Relaxed structures: Fm-3m LuS(100) on P-6m2 MoP(0001)

3 cells of LuS(100) on 5 of MoP(0001), with [001] along [1-100]; the film is strained by +4.8% and +0.8% in the plane and −0.5% along its normal. The learned potential PET-MAD placed the film on the substrate, for up to three pairs of terminations. DFT then relaxed up to 6 Å on each side of the interface, with the rest of the substrate held and the rest of the film rigid, and the same atoms of each slab alone.

The interface (15 Lu, 20 Mo, 20 P and 15 S atoms), relaxed in r2SCAN+rVV10:
70
Lattice="0 5.5932 0 -8.073 -2.7966 0 0 0 38.4" pbc="T T F"
P -8.072 -0.935 7.101
P -4.843 -0.935 7.101
P -6.458 1.862 7.101
P -3.228 1.862 7.101
P -1.614 4.659 7.101
Mo -6.459 -0.003 8.691
Mo -3.23 -0.003 8.691
Mo -4.844 2.793 8.691
Mo -1.615 2.793 8.691
Mo 0 5.59 8.691
P -4.844 -0.932 10.279
P -6.458 1.864 10.279
P -3.229 1.864 10.279
P 0 1.864 10.279
P -1.615 4.661 10.279
Mo -6.458 0 11.875
Mo -3.229 0 11.875
Mo 0 0 11.875
Mo -4.844 2.797 11.875
Mo -1.615 2.797 11.875
P -4.844 -0.952 13.457
P -8.069 -0.92 13.46
P -6.45 1.859 13.458
P -3.238 1.859 13.457
P -1.617 4.673 13.46
Mo -6.432 -0.007 15.049
Mo -3.256 -0.008 15.049
Mo -8.042 2.806 15.032
Mo -1.644 2.807 15.031
Mo -4.844 2.767 15.063
P -0.032 1.917 16.602
P -1.579 4.713 16.596
P -4.842 -1.005 16.737
P -6.465 1.821 16.721
P -3.221 1.82 16.716
Mo -8.063 -2.653 18.141
Mo -1.629 2.943 18.14
Mo -6.546 -0.147 18.198
Mo -3.133 -0.149 18.2
Mo -4.841 2.668 18.247
S -7.509 -1.295 20.318
S -2.17 4.297 20.324
Lu -7.488 1.499 20.513
Lu -2.187 1.495 20.511
Lu -4.837 -0.868 20.561
S -4.838 1.98 20.616
Lu -7.516 -1.116 23.025
Lu -2.15 4.482 23.027
Lu -4.832 1.673 23.128
S -4.833 -1.086 23.198
S -7.54 1.683 23.171
S -2.124 1.688 23.171
S -7.52 -1.101 25.804
Lu -4.829 -1.101 25.804
Lu -7.52 1.695 25.804
S -4.829 1.695 25.804
Lu -2.138 1.695 25.804
S -2.138 4.492 25.804
S -4.829 -1.098 28.43
S -7.52 1.699 28.43
S -2.138 1.699 28.43
Lu -7.52 -1.098 28.487
Lu -4.829 1.699 28.487
Lu -2.138 4.495 28.487
Lu -4.827 -1.101 30.98
Lu -7.518 1.696 30.98
Lu -2.136 1.696 30.98
S -7.517 -1.099 31.271
S -4.826 1.698 31.271
S -2.135 4.494 31.271

The strained slab of Fm-3m LuS(100) alone (15 Lu and 15 S atoms), relaxed in r2SCAN+rVV10:
30
Lattice="0 5.5932 0 -8.073 -2.7966 0 0 0 24" pbc="T T F"
S -7.506 -1.162 6.531
S -4.814 1.634 6.531
S -2.123 4.431 6.531
Lu -4.814 -1.162 6.872
Lu -7.505 1.634 6.872
Lu -2.123 1.634 6.872
Lu -7.507 -1.162 9.287
Lu -4.816 1.635 9.287
Lu -2.124 4.432 9.287
S -4.816 -1.162 9.4
S -7.507 1.635 9.4
S -2.124 1.635 9.4
S -7.507 -1.162 12.001
Lu -4.816 -1.162 12.001
Lu -7.507 1.635 12.001
S -4.816 1.635 12.001
Lu -2.125 1.635 12.001
S -2.125 4.431 12.001
S -4.816 -1.159 14.627
S -7.507 1.638 14.627
S -2.125 1.638 14.627
Lu -7.507 -1.158 14.684
Lu -4.816 1.638 14.684
Lu -2.125 4.435 14.684
Lu -4.814 -1.161 17.177
Lu -7.505 1.635 17.177
Lu -2.123 1.635 17.177
S -7.504 -1.16 17.468
S -4.813 1.637 17.468
S -2.122 4.434 17.468

The interface (15 Lu, 20 Mo, 20 P and 15 S atoms), relaxed in r2SCAN+rVV10:
70
Lattice="0 5.5932 0 -8.073 -2.7966 0 0 0 38.4" pbc="T T F"
Mo -8.072 -2.796 6.924
Mo -6.457 0.001 6.924
Mo -3.228 0.001 6.924
Mo -4.842 2.797 6.924
Mo -1.613 2.797 6.924
P -4.843 -0.93 8.352
P -6.458 1.867 8.352
P -3.228 1.867 8.352
P 0.001 1.866 8.352
P -1.614 4.663 8.352
Mo -6.458 0 10.019
Mo -3.229 0 10.019
Mo 0 0 10.019
Mo -4.844 2.797 10.019
Mo -1.615 2.797 10.019
P -4.844 -0.932 11.598
P -6.458 1.864 11.598
P -3.229 1.864 11.598
P 0 1.864 11.598
P -1.615 4.661 11.598
Mo -6.449 -0.004 13.192
Mo -3.229 -0.002 13.195
Mo -4.84 2.794 13.195
Mo -1.621 2.792 13.193
Mo 0 5.59 13.19
P -8.071 -0.926 14.767
P -4.828 -0.936 14.795
P -6.455 1.86 14.767
P -3.241 1.863 14.801
P -1.617 4.654 14.77
Mo -6.449 0 16.35
Mo 0 5.592 16.326
Mo -3.204 -0.014 16.37
Mo -4.873 2.786 16.374
Mo -1.613 2.796 16.358
P -8.053 -0.984 17.887
P -4.813 -0.914 17.93
P -6.556 1.832 17.937
P -3.261 1.879 17.923
P -1.532 4.64 17.939
Lu -2.823 0.269 19.954
Lu -5.395 3.102 19.972
Lu -0.072 3.341 19.996
S -5.46 0.393 20.87
S -0.07 0.456 20.866
S -2.753 3.18 20.87
S -2.758 0.417 23.415
Lu -0.067 0.427 23.446
S -5.447 3.214 23.413
S -0.066 3.223 23.409
Lu -5.446 0.418 23.464
Lu -2.757 3.214 23.465
S -5.447 0.419 26.121
Lu -2.756 0.42 26.121
S -0.065 0.419 26.121
Lu -5.447 3.216 26.121
S -2.756 3.216 26.121
Lu -0.065 3.216 26.121
S -2.756 0.423 28.748
S -5.447 3.22 28.748
S -0.065 3.22 28.748
Lu -5.447 0.423 28.805
Lu -0.065 0.423 28.805
Lu -2.756 3.22 28.805
Lu -2.754 0.42 31.298
Lu -5.445 3.217 31.298
Lu -0.063 3.217 31.298
S -5.444 0.422 31.588
S -0.062 0.422 31.588
S -2.753 3.218 31.588
